Relaxed crystal structures

Y2NiHfO6 (P21/c), relaxed in r2SCAN+U:
{"group": "P2_1/n", "cell": {"a": 5.386, "b": 5.69, "c": 7.849, "beta": 88.56}, "sites": [["Y", "4e", 0.9773, 0.0665, 0.2463], ["Ni", "2c", 0, 0.5, 0], ["Hf", "2b", 0.5, 0, 0], ["O", "4e", 0.1293, 0.4458, 0.2516], ["O", "4e", 0.6897, 0.3014, 0.07], ["O", "4e", 0.6909, 0.3079, 0.4385]]}

CdNiSi2O6 (C2/c), relaxed in r2SCAN+U:
{"group": "C2/c", "cell": {"a": 9.799, "b": 8.921, "c": 5.298, "beta": 108.11}, "sites": [["Cd", "4e", 0, 0.2849, 0.25], ["Ni", "4e", 0, 0.9091, 0.25], ["Si", "8f", 0.2915, 0.0906, 0.2433], ["O", "8f", 0.1182, 0.0846, 0.1437], ["O", "8f", 0.3648, 0.2507, 0.3295], ["O", "8f", 0.3534, 0.014, 1.0164]]}

CdNiGe2O6 (C2/c), relaxed in r2SCAN:
{"group": "C2/c", "cell": {"a": 9.937, "b": 9.075, "c": 5.329, "beta": 103.64}, "sites": [["Cd", "4e", 0, 0.2864, 0.25], ["Ni", "4e", 0, 0.9104, 0.25], ["Ge", "8f", 0.2917, 0.0949, 0.2125], ["O", "8f", 0.1118, 0.0833, 0.127], ["O", "8f", 0.371, 0.2536, 0.3513], ["O", "8f", 0.3584, 0.0501, 0.9379]]}

La2NiGeO6 (R-3), relaxed in r2SCAN:
{"group": "R-3", "cell": {"a": 5.535, "c": 13.252}, "sites": [["La", "6c", 0, 0, 0.2498], ["Ge", "3a", 0, 0, 0], ["Ni", "3b", 0, 0, 0.5], ["O", "18f", 0.5705, 0.0161, 0.2521]]}

La2NiTiO6 (P21/c), relaxed in r2SCAN:
{"group": "P2_1/n", "cell": {"a": 5.544, "b": 5.57, "c": 7.839, "beta": 90.03}, "sites": [["La", "4e", 0.9934, 0.0343, 0.2491], ["Ni", "2c", 0, 0.5, 0], ["Ti", "2b", 0.5, 0, 0], ["O", "4e", 0.0758, 0.484, 0.2565], ["O", "4e", 0.7072, 0.2797, 0.041], ["O", "4e", 0.7216, 0.2918, 0.4606]]}

ZnNiSi2O6 (C2/c), relaxed in r2SCAN+U:
{"group": "C2/c", "cell": {"a": 9.437, "b": 8.854, "c": 4.999, "beta": 102.76}, "sites": [["Zn", "4e", 0, 0.9024, 0.25], ["Ni", "4e", 0, 0.2683, 0.25], ["Si", "8f", 0.2991, 0.0899, 0.2199], ["O", "8f", 0.1224, 0.0942, 0.1448], ["O", "8f", 0.3787, 0.2348, 0.3721], ["O", "8f", 0.3517, 0.0571, 0.9277]]}

Ca2NiTeO6 (P21/c), relaxed in r2SCAN:
{"group": "P2_1/n", "cell": {"a": 5.414, "b": 5.56, "c": 7.694, "beta": 89.53}, "sites": [["Ca", "4e", 0.9865, 0.0532, 0.2483], ["Ni", "2c", 0, 0.5, 0], ["Te", "2b", 0.5, 0, 0], ["O", "4e", 0.0931, 0.4699, 0.2587], ["O", "4e", 0.6904, 0.2852, 0.0505], ["O", "4e", 0.7116, 0.3057, 0.4547]]}
